Relaxed structures: Im-3m Li(100) on Fm-3m Au(111)

3 cells of Li(100) on 5 of Au(111), with [01-1] along [1-21]; the film is strained by +2.5% and −1.4% in the plane and −0.5% along its normal. The learned potential PET-MAD placed the film on the substrate, for up to three pairs of terminations. DFT then relaxed up to 6 Å on each side of the interface, with the rest of the substrate held and the rest of the film rigid, and the same atoms of each slab alone.

The interface (Au25Li21), relaxed in r2SCAN+rVV10:
46
Lattice="0 5.0357 0 -7.2684 -2.5178 0 0 0 34.56" pbc="T T F"
Au -7.267 -0.842 6.653
Au -4.36 -0.842 6.653
Au -5.813 1.676 6.653
Au -2.906 1.676 6.653
Au -1.452 4.194 6.653
Au -5.814 -0.004 9.081
Au -2.907 -0.004 9.081
Au -4.361 2.514 9.081
Au -1.454 2.514 9.081
Au 0 5.032 9.081
Au -5.815 -1.679 11.452
Au -4.361 0.839 11.452
Au -1.454 0.839 11.452
Au -2.907 3.357 11.452
Au 0 3.357 11.452
Au -4.356 -0.863 13.745
Au -0.007 1.662 13.767
Au -1.419 4.166 13.765
Au -5.768 1.7 13.902
Au -2.924 1.685 13.924
Au -5.746 -0.169 16.106
Au -2.962 -0.23 16.091
Au -0.062 0.083 16.245
Au -1.352 2.594 16.262
Au -4.319 2.172 17.297
Li -1.855 0.893 18.044
Li -6.83 0.934 18.066
Li -4.334 -0.327 18.191
Li -6.437 -1.656 18.668
Li -2.247 3.346 18.706
Li -4.343 1.687 19.802
Li -6.96 0.995 21.002
Li -1.736 0.97 20.986
Li -4.354 -1.044 21.148
Li -6.771 -1.379 22.86
Li -4.349 1.139 22.86
Li -1.926 3.657 22.86
Li -4.351 -1.376 24.537
Li -6.774 1.142 24.537
Li -1.929 1.142 24.537
Li -6.775 -1.371 26.199
Li -4.352 1.147 26.199
Li -1.929 3.665 26.199
Li -4.355 -1.368 28.038
Li -6.778 1.15 28.038
Li -1.933 1.15 28.038

The strained slab of Im-3m Li(100) alone (Li21), relaxed in r2SCAN+rVV10:
21
Lattice="0 5.0357 0 -7.2684 -2.5178 0 0 0 24" pbc="T T F"
Li -4.351 -1.461 6.688
Li -6.774 1.057 6.689
Li -1.927 1.056 6.688
Li -6.774 -1.462 8.576
Li -4.35 1.055 8.576
Li -1.929 3.572 8.577
Li -4.352 -1.465 10.303
Li -6.774 1.054 10.302
Li -1.928 1.053 10.303
Li -6.774 -1.466 11.989
Li -4.351 1.052 11.989
Li -1.929 3.57 11.989
Li -4.354 -1.463 13.666
Li -6.777 1.055 13.666
Li -1.931 1.055 13.666
Li -6.778 -1.458 15.328
Li -4.355 1.06 15.328
Li -1.932 3.578 15.328
Li -4.358 -1.455 17.167
Li -6.781 1.063 17.167
Li -1.935 1.063 17.167
